Relaxed crystal structures

Mg2CdSb2 (P3m1), relaxed in r2SCAN:
{"group": "P3m1", "cell": {"a": 4.559, "c": 7.339}, "sites": [["Mg", "1a", 0, 0, 0], ["Cd", "1b", "1/3", "2/3", 0.6161], ["Sb", "1b", "1/3", "2/3", 0.2155], ["Mg", "1c", "2/3", "1/3", 0.367], ["Sb", "1c", "2/3", "1/3", 0.7711]]}

Mg2CdAs2 (P3m1), relaxed in r2SCAN:
{"group": "P3m1", "cell": {"a": 4.278, "c": 6.853}, "sites": [["Mg", "1a", 0, 0, 0], ["Cd", "1b", "1/3", "2/3", 0.6281], ["As", "1b", "1/3", "2/3", 0.2229], ["Mg", "1c", "2/3", "1/3", 0.3596], ["As", "1c", "2/3", "1/3", 0.7751]]}

Mg2CdSb2 (P-4m2), relaxed in r2SCAN:
{"group": "P-4m2", "cell": {"a": 4.671, "c": 6.819}, "sites": [["Mg", "1a", 0, 0, 0], ["Cd", "1b", 0.5, 0.5, 0], ["Mg", "1c", 0.5, 0.5, 0.5], ["Sb", "2g", 0, 0.5, 0.2534]]}

Mg3Sb2 (P-4m2), relaxed in r2SCAN:
{"group": "P-4m2", "cell": {"a": 4.654, "c": 6.765}, "sites": [["Mg", "1a", 0, 0, 0], ["Mg", "1b", 0.5, 0.5, 0], ["Mg", "1c", 0.5, 0.5, 0.5], ["Sb", "2g", 0, 0.5, 0.2479]]}

Mg2CdSb2 (P-4m2), relaxed in r2SCANh:
{"group": "P-4m2", "cell": {"a": 4.618, "c": 6.842}, "sites": [["Cd", "1a", 0, 0, 0], ["Mg", "1b", 0.5, 0.5, 0], ["Mg", "1c", 0.5, 0.5, 0.5], ["Sb", "2g", 0, 0.5, 0.2536]]}

Mg2CdP2 (P-4m2), relaxed in BEEF-vdW:
{"group": "P-4m2", "cell": {"a": 4.268, "c": 6.266}, "sites": [["Cd", "1a", 0, 0, 0], ["Mg", "1b", 0.5, 0.5, 0], ["Mg", "1c", 0.5, 0.5, 0.5], ["P", "2g", 0, 0.5, 0.2509]]}

Mg3Sb2 (P-4m2), relaxed in BEEF-vdW:
{"group": "P-4m2", "cell": {"a": 4.698, "c": 6.872}, "sites": [["Mg", "1a", 0, 0, 0], ["Mg", "1b", 0.5, 0.5, 0], ["Mg", "1c", 0.5, 0.5, 0.5], ["Sb", "2g", 0, 0.5, 0.2489]]}

Mg3As2 (P-4m2), relaxed in BEEF-vdW:
{"group": "P-4m2", "cell": {"a": 4.4, "c": 6.374}, "sites": [["Mg", "1a", 0, 0, 0], ["Mg", "1b", 0.5, 0.5, 0], ["Mg", "1c", 0.5, 0.5, 0.5], ["As", "2g", 0, 0.5, 0.2431]]}

Mg2ZnN2 (C2/c), relaxed in r2SCAN:
{"group": "C2/c", "cell": {"a": 9.32, "b": 5.266, "c": 5.619, "beta": 122.55}, "sites": [["Zn", "4e", 0, 0.5614, 0.25], ["Mg", "8f", 0.8513, 0.8895, 0.7547], ["N", "8f", 0.106, 0.7488, 0.0663]]}

Mg2ZnN2 (P-4m2), relaxed in r2SCAN:
{"group": "P-4m2", "cell": {"a": 3.489, "c": 5.188}, "sites": [["Zn", "1a", 0, 0, 0], ["Mg", "1b", 0.5, 0.5, 0], ["Mg", "1c", 0.5, 0.5, 0.5], ["N", "2g", 0, 0.5, 0.2254]]}

Mg3N2 (P-4m2), relaxed in r2SCAN:
{"group": "P-4m2", "cell": {"a": 3.572, "c": 5.146}, "sites": [["Mg", "1a", 0, 0, 0], ["Mg", "1b", 0.5, 0.5, 0], ["Mg", "1c", 0.5, 0.5, 0.5], ["N", "2g", 0, 0.5, 0.2151]]}

Mg2ZnN2 (I4/mmm), relaxed in BEEF-vdW:
{"group": "I4/mmm", "cell": {"a": 3.975, "c": 10.49}, "sites": [["Mg", "4d", 0, 0.5, 0.25], ["Zn", "2a", 0, 0, 0], ["N", "4e", 0, 0, 0.1756]]}

Mg3SbN (P63/mmc), relaxed in r2SCAN:
{"group": "P6_3/mmc", "cell": {"a": 6.183, "c": 10.306}, "sites": [["Sb", "2a", 0, 0, 0], ["Sb", "2c", "1/3", "2/3", 0.25], ["N", "4f", "1/3", "2/3", 0.6094], ["Mg", "6g", 0.5, 0, 0], ["Mg", "6h", 0.8144, 0.6288, 0.25]]}

Mg3SbN (P63/mmc), relaxed in r2SCAN:
{"group": "P6_3/mmc", "cell": {"a": 6.153, "c": 5.441}, "sites": [["N", "2a", 0, 0, 0], ["Sb", "2d", "1/3", "2/3", 0.75], ["Mg", "6h", 0.1508, 0.3016, 0.25]]}
